Relaxed crystal structures

IrSbP (Pc), relaxed in r2SCAN+rVV10:
{"group": "Pc", "cell": {"a": 6.185, "b": 6.21, "c": 6.291, "beta": 113.45}, "sites": [["Ir", "2a", 0.275, 0.7791, 0.29], ["Ir", "2a", 0.7306, 0.7783, 0.7071], ["P", "2a", 0.3551, 0.111, 0.1675], ["Sb", "2a", 0.1702, 0.3715, 0.3593], ["Sb", "2a", 0.6761, 0.3737, 0.8021], ["P", "2a", 0.8635, 0.1152, 0.6111]]}

IrSbP (P21212), relaxed in r2SCAN+rVV10:
{"group": "P2_12_12", "cell": {"a": 5.191, "b": 6.152, "c": 6.959}, "sites": [["Ir", "2a", 0, 0, 0.0789], ["Ir", "2a", 0, 0, 0.6733], ["P", "4c", 0.1657, 0.3737, 0.1144], ["Sb", "4c", 0.2183, 0.3733, 0.6288]]}
